Relaxed structures: Fm-3m Au(111) on Fm-3m Li3Sb(111)

14 cells of Au(111) on 6 of Li3Sb(111), with [2-31] along [11-2]; the film is strained by +3.9% and +3.9% in the plane and −5.0% along its normal. The learned potential PET-MAD placed the film on the substrate, for up to three pairs of terminations. DFT then relaxed up to 6 Å on each side of the interface, with the rest of the substrate held and the rest of the film rigid, and the same atoms of each slab alone.

The interface (Au70Li108Sb36), relaxed in r2SCAN+rVV10:
214
Lattice="-6.9215 -3.9962 0 6.9215 -11.9885 0 0 0 46.08" pbc="T T F"
Li 4.6 -8.006 6.824
Li 2.293 -4.01 6.824
Li -0.014 -0.013 6.824
Li 0.144 -10.578 7.248
Li -2.163 -6.582 7.248
Li -4.47 -2.586 7.248
Li 4.44 -10.763 7.356
Li 2.133 -6.767 7.356
Li -0.175 -2.771 7.356
Sb -0.074 -13.366 7.976
Sb -2.381 -9.37 7.976
Sb -4.688 -5.374 7.976
Sb 2.358 -9.3 8.235
Sb 0.051 -5.304 8.235
Sb -2.256 -1.308 8.235
Li 2.268 -12.019 8.86
Li -0.039 -8.023 8.86
Li -2.347 -4.027 8.86
Li -2.297 -11.984 9.262
Li -4.604 -7.988 9.262
Li -6.911 -3.992 9.262
Li 4.52 -10.715 10.063
Li 0.108 -10.611 10.114
Li 2.213 -6.719 10.063
Li -2.199 -6.615 10.114
Li -0.094 -2.723 10.063
Li -4.506 -2.619 10.114
Li -0.012 -13.334 10.924
Li -2.319 -9.338 10.924
Li -4.626 -5.342 10.924
Li 2.33 -9.314 11.024
Li 0.023 -5.318 11.024
Li -2.284 -1.322 11.024
Sb 2.307 -11.989 11.931
Sb 0 -7.992 11.931
Sb 4.614 -7.992 11.931
Sb -2.307 -3.996 11.931
Sb 2.307 -3.996 11.931
Sb 0 0 11.931
Li 0 -10.656 12.873
Li 4.614 -10.656 12.873
Li -2.307 -6.66 12.873
Li 2.307 -6.66 12.873
Li -4.614 -2.664 12.873
Li 0 -2.664 12.873
Li 0 -13.32 13.815
Li -2.307 -9.324 13.815
Li 2.307 -9.324 13.815
Li -4.614 -5.328 13.815
Li 0 -5.328 13.815
Li -2.307 -1.332 13.815
Li 2.307 -11.989 14.757
Li 0 -7.992 14.757
Li 4.614 -7.992 14.757
Li -2.307 -3.996 14.757
Li 2.307 -3.996 14.757
Li 0 0 14.757
Sb 0 -10.656 15.698
Sb 4.614 -10.656 15.698
Sb -2.307 -6.66 15.698
Sb 2.307 -6.66 15.698
Sb -4.614 -2.664 15.698
Sb 0 -2.664 15.698
Li 0 -13.32 16.64
Li -2.307 -9.324 16.64
Li 2.307 -9.324 16.64
Li -4.614 -5.328 16.64
Li 0 -5.328 16.64
Li -2.307 -1.332 16.64
Li 2.307 -11.989 17.582
Li 0 -7.992 17.582
Li 4.614 -7.992 17.582
Li -2.307 -3.996 17.582
Li 2.307 -3.996 17.582
Li 0 0 17.582
Li 0 -10.656 18.524
Li 4.614 -10.656 18.524
Li -2.307 -6.66 18.524
Li 2.307 -6.66 18.524
Li -4.614 -2.664 18.524
Li 0 -2.664 18.524
Sb 0 -13.32 19.466
Sb -2.307 -9.324 19.466
Sb 2.307 -9.324 19.466
Sb -4.614 -5.328 19.466
Sb 0 -5.328 19.466
Sb -2.307 -1.332 19.466
Li 2.307 -11.989 20.408
Li 0 -7.992 20.408
Li 4.614 -7.992 20.408
Li -2.307 -3.996 20.408
Li 2.307 -3.996 20.408
Li 0 0 20.408
Li 0 -10.656 21.35
Li 4.614 -10.656 21.35
Li -2.307 -6.66 21.35
Li 2.307 -6.66 21.35
Li -4.614 -2.664 21.35
Li 0 -2.664 21.35
Li 0 -13.32 22.292
Li -2.307 -9.324 22.292
Li 2.307 -9.324 22.292
Li -4.614 -5.328 22.292
Li 0 -5.328 22.292
Li -2.307 -1.332 22.292
Sb 0.027 -15.955 23.245
Sb 2.319 -11.963 23.157
Sb -4.601 -8.011 23.16
Sb -0.014 -8.036 23.229
Sb 4.572 -8.002 23.231
Sb -2.298 -3.982 23.175
Li 2.442 -14.553 24.111
Li -0.02 -10.785 24.092
Li 4.57 -10.633 24.052
Li -2.334 -6.609 24.1
Li 2.263 -6.649 24.07
Li 0.023 -2.762 24.052
Li -2.269 -9.369 25.246
Li 2.291 -9.387 25.19
Li -1.639 -0.975 25.311
Li -0.036 -14.016 25.473
Li -5.347 -4.855 25.464
Li 0.011 -5.287 25.618
Li 2.294 -12.146 25.867
Li -4.553 -7.811 25.865
Li -2.471 -3.914 25.937
Li 0.047 -8.049 25.999
Li 4.642 -8.055 26.105
Sb 0.045 -10.674 26.875
Sb -2.259 -6.695 26.909
Sb 2.417 -6.578 26.87
Sb 4.465 -10.773 27.017
Sb 0.017 -2.663 26.952
Sb 2.214 -14.651 27.233
Li -2.35 -1.486 27.925
Li -0.078 -0.045 27.888
Li -0.566 -13.138 28.046
Li 2.282 -9.101 28.134
Li -4.397 -5.342 28.137
Li -2.158 -9.388 28.262
Li 0.141 -6.678 28.28
Li -1.421 -4.437 28.349
Li 2.05 -12.036 28.392
Li 1.958 -4.268 28.421
Au -0.32 -10.842 29.605
Au -2.15 -6.962 29.66
Au 2.515 -6.654 29.661
Au 5.061 -11.454 29.827
Au -0.706 -2.255 29.934
Au 3.182 -13.734 30.099
Au 4.47 -8.638 30.116
Au 0.271 -8.255 30.238
Au -5.74 -4.007 30.197
Au 0.362 -13.365 30.368
Au 2.359 -10.473 30.381
Au -4.824 -6.68 30.402
Au 0.253 -5.029 30.379
Au -2.855 -4.394 30.4
Au -2.293 -9.383 31.098
Au 4.831 -13.056 32.29
Au 1.955 -12.411 32.449
Au -1.051 -11.695 32.4
Au 2.919 -7.412 32.354
Au -2.859 -6.417 32.424
Au 2.187 -4.631 32.411
Au -0.149 -14.908 32.504
Au 4.03 -10.173 32.504
Au -0.044 -6.782 32.535
Au -1.095 -3.837 32.49
Au -4.131 -3.274 32.541
Au 0.826 -1.65 32.542
Au 0.891 -9.604 32.553
Au 1.583 -14.188 34.703
Au 3.561 -11.905 34.703
Au 0.595 -11.334 34.703
Au -2.372 -10.763 34.703
Au 5.538 -9.621 34.703
Au 2.572 -9.05 34.703
Au -0.394 -8.48 34.703
Au -3.361 -7.909 34.703
Au 1.583 -6.196 34.703
Au -1.383 -5.625 34.703
Au -4.349 -5.054 34.703
Au 0.595 -3.342 34.703
Au -2.372 -2.771 34.703
Au -0.394 -0.487 34.703
Au 3.234 -13.62 36.954
Au 0.268 -13.049 36.954
Au 5.211 -11.336 36.954
Au 2.245 -10.765 36.954
Au -0.721 -10.194 36.954
Au 4.223 -8.482 36.954
Au 1.256 -7.911 36.954
Au -1.71 -7.34 36.954
Au -4.676 -6.769 36.954
Au 3.234 -5.627 36.954
Au 0.268 -5.056 36.954
Au -2.699 -4.485 36.954
Au -5.665 -3.915 36.954
Au -0.721 -2.202 36.954
Au -0.062 -14.762 39.244
Au 4.882 -13.049 39.244
Au 1.915 -12.479 39.244
Au -1.051 -11.908 39.244
Au 3.893 -10.195 39.244
Au 0.927 -9.624 39.244
Au -2.04 -9.053 39.244
Au 2.904 -7.341 39.244
Au -0.062 -6.77 39.244
Au -3.029 -6.199 39.244
Au 1.915 -4.486 39.244
Au -1.051 -3.915 39.244
Au -4.018 -3.345 39.244
Au 0.926 -1.632 39.244

The strained slab of Fm-3m Au(111) alone (Au70), relaxed in r2SCAN+rVV10:
70
Lattice="-6.9215 -3.9962 0 6.9215 -11.9885 0 0 0 22.4" pbc="T T F"
Au 3.234 -13.65 6.696
Au 0.268 -13.079 6.696
Au 5.212 -11.367 6.696
Au 2.245 -10.796 6.696
Au -0.721 -10.225 6.696
Au 4.223 -8.512 6.696
Au 1.257 -7.941 6.696
Au -1.71 -7.371 6.696
Au -4.676 -6.8 6.696
Au 3.234 -5.658 6.696
Au 0.268 -5.087 6.696
Au -2.699 -4.516 6.696
Au -5.665 -3.945 6.696
Au -0.721 -2.233 6.696
Au -0.06 -14.79 8.957
Au 4.884 -13.078 8.957
Au 1.917 -12.507 8.957
Au -1.049 -11.936 8.957
Au 3.895 -10.223 8.957
Au 0.928 -9.653 8.957
Au -2.038 -9.082 8.957
Au 2.906 -7.369 8.957
Au -0.06 -6.798 8.957
Au -3.027 -6.227 8.957
Au 1.917 -4.515 8.957
Au -1.049 -3.944 8.957
Au -4.015 -3.373 8.957
Au 0.928 -1.66 8.957
Au 1.592 -14.219 11.197
Au 3.57 -11.936 11.197
Au 0.603 -11.365 11.197
Au -2.363 -10.794 11.197
Au 5.547 -9.652 11.197
Au 2.581 -9.081 11.197
Au -0.385 -8.511 11.197
Au -3.352 -7.94 11.197
Au 1.592 -6.227 11.197
Au -1.374 -5.656 11.197
Au -4.341 -5.085 11.197
Au 0.603 -3.373 11.197
Au -2.363 -2.802 11.197
Au -0.386 -0.518 11.197
Au 3.243 -13.65 13.447
Au 0.276 -13.079 13.447
Au 5.22 -11.367 13.447
Au 2.254 -10.796 13.447
Au -0.712 -10.225 13.447
Au 4.232 -8.512 13.447
Au 1.265 -7.942 13.447
Au -1.701 -7.371 13.447
Au -4.668 -6.8 13.447
Au 3.243 -5.658 13.447
Au 0.276 -5.087 13.447
Au -2.69 -4.516 13.447
Au -5.656 -3.945 13.447
Au -0.712 -2.233 13.447
Au -0.054 -14.793 15.738
Au 4.89 -13.08 15.738
Au 1.924 -12.509 15.738
Au -1.042 -11.939 15.738
Au 3.902 -10.226 15.738
Au 0.935 -9.655 15.738
Au -2.031 -9.084 15.738
Au 2.913 -7.372 15.738
Au -0.053 -6.801 15.738
Au -3.02 -6.23 15.738
Au 1.924 -4.517 15.738
Au -1.042 -3.946 15.738
Au -4.009 -3.375 15.738
Au 0.935 -1.663 15.738
